Relaxed structures: InAs0.5P0.25Sb0.25/Al0.3125Ga0.6875As0.0625Sb0.9375 on InAs(110)

Each layer is strained to the substrate's lattice, and an alloy is one quasirandom cell.

Bulk Al0.3125Ga0.6875As0.0625Sb0.9375, strained in its (110) plane (5 Al, 1 As, 11 Ga and 15 Sb atoms), relaxed in r2SCAN+rVV10:
32
Lattice="8.6069 0 0 0 12.172 0 0 0 8.6363" pbc="T T T"
Ga 4.307 6.18 0.989
Sb 2.17 4.606 1.063
Sb 6.439 4.597 1.068
Ga 8.605 6.097 1.084
Sb 2.16 10.613 1.062
Sb 6.447 10.609 1.059
Ga 8.604 12.131 1.068
Al 4.306 12.165 1.082
Sb 4.308 1.523 3.248
Sb 8.597 1.507 3.238
Al 2.159 3.075 3.241
Ga 6.443 3.071 3.237
Sb 0 7.61 3.245
Sb 4.304 7.615 3.233
Ga 2.153 9.13 3.234
Ga 6.455 9.13 3.234
Sb 2.166 4.606 5.414
Sb 6.443 4.596 5.404
Ga 8.605 6.093 5.402
Sb 2.17 10.618 5.408
Sb 6.436 10.615 5.411
Ga 8.604 12.132 5.411
Ga 4.306 12.164 5.396
Al 4.307 6.191 5.507
Sb 4.303 1.515 7.549
Sb 0.001 1.496 7.559
Al 2.145 3.048 7.553
Al 6.462 3.043 7.551
As 4.306 7.617 7.565
Sb 8.604 7.604 7.557
Ga 2.241 9.05 7.553
Ga 6.366 9.049 7.553

A superlattice of the two layers (10 Al, 18 As, 22 Ga, 32 In, 8 P and 38 Sb atoms), relaxed in r2SCAN:
128
Lattice="8.6069 0 0 0 12.172 0 0 0 34.778" pbc="T T T"
As 2.152 4.537 1.023
As 6.459 4.542 1.034
As 2.144 10.446 1.033
Sb 6.463 10.472 0.993
In 4.195 12.041 1.021
In 0.014 6.06 1.115
In 4.29 6.092 1.053
In 0.109 12.102 1.132
In 6.552 2.934 3.134
In 2.094 3.11 3.245
As 0.085 1.418 3.317
Sb 4.256 1.406 3.312
As 0.076 7.496 3.334
As 4.231 7.482 3.319
In 6.45 8.873 3.259
In 2.163 9.129 3.34
As 2.146 4.448 5.511
Sb 6.46 4.44 5.472
In 0.096 6.046 5.532
P 2.142 10.547 5.527
Sb 6.467 10.539 5.478
In 4.205 6.053 5.55
In 0.131 12.153 5.574
In 4.174 12.087 5.66
In 6.411 8.829 7.648
In 2.179 9.043 7.633
P 0.052 1.432 7.705
P 4.254 1.439 7.712
In 6.461 2.802 7.726
In 2.147 2.922 7.674
As 0.053 7.493 7.701
P 4.238 7.481 7.686
As 2.147 4.471 9.812
As 6.46 4.477 9.788
In 4.277 6.008 9.82
As 2.139 10.513 9.819
Sb 6.467 10.524 9.83
In 4.195 12.097 9.758
In 0.11 12.16 9.828
In 0.023 5.993 9.857
In 6.554 2.955 11.928
In 2.089 3.107 12.049
As 0.076 1.427 12.059
Sb 4.262 1.417 12.091
As 0.066 7.481 12.063
As 4.235 7.465 12.061
In 6.447 8.879 12.059
In 2.159 9.113 12.067
Sb 6.463 4.463 14.248
P 2.135 10.52 14.245
As 2.139 4.475 14.289
In 0.087 6.083 14.31
In 4.211 6.076 14.332
Sb 6.469 10.511 14.294
In 0.127 12.127 14.3
In 4.172 12.048 14.416
In 2.139 2.9 16.413
In 2.181 9.069 16.376
P 0.04 1.393 16.453
P 4.257 1.408 16.479
In 6.461 2.769 16.453
As 0.041 7.525 16.505
P 4.252 7.518 16.479
In 6.412 8.901 16.535
Ga 0.006 0.122 18.465
Al 4.295 0.155 18.474
Ga 0.008 6.148 18.523
Ga 4.289 6.2 18.464
Sb 2.162 4.649 18.603
Sb 6.441 4.639 18.575
Sb 2.156 10.782 18.595
Sb 6.449 10.781 18.609
Sb 4.315 1.626 20.699
Sb 8.587 1.619 20.695
Sb 4.313 7.707 20.686
Sb 8.596 7.707 20.677
Ga 2.153 9.221 20.718
Ga 6.452 9.255 20.744
Al 2.158 3.155 20.782
Ga 6.44 3.184 20.774
Ga 4.305 0.082 22.844
Ga 8.603 0.056 22.866
Sb 2.167 4.721 22.921
Sb 6.442 4.713 22.926
Ga 8.604 6.208 22.857
Sb 2.169 10.707 22.898
Sb 6.436 10.71 22.925
Al 4.306 6.307 22.984
Sb 0.004 1.596 25.024
Sb 4.299 1.613 25.003
Sb 8.605 7.707 25.024
Al 6.461 3.142 25.059
Al 2.145 3.153 25.053
As 4.302 7.716 25.052
Ga 6.363 9.145 25.056
Ga 2.24 9.154 25.058
Ga 4.305 6.272 27.109
Al 4.304 0.092 27.175
Ga 8.605 0.063 27.177
Sb 2.167 4.7 27.207
Sb 6.442 4.692 27.216
Ga 0 6.199 27.185
Sb 2.159 10.713 27.209
Sb 6.447 10.714 27.18
Sb 4.306 1.619 29.34
Sb 0 7.71 29.349
Sb 4.306 7.717 29.347
Sb 8.595 1.603 29.356
Al 2.159 3.162 29.384
Ga 6.44 3.164 29.392
Ga 2.154 9.234 29.397
Ga 6.455 9.236 29.351
Ga 4.304 0.119 31.503
Ga 8.606 0.076 31.543
Ga 0.004 6.154 31.474
Sb 6.432 10.732 31.517
Sb 2.171 4.682 31.563
Sb 6.437 4.679 31.571
Al 4.297 6.274 31.601
Sb 2.175 10.734 31.584
Sb 4.298 1.651 33.649
Sb 0.002 7.678 33.603
As 4.289 7.688 33.645
Ga 6.362 9.079 33.578
Sb 0.01 1.635 33.684
Ga 2.231 9.127 33.72
Al 2.146 3.182 33.757
Al 6.465 3.178 33.775
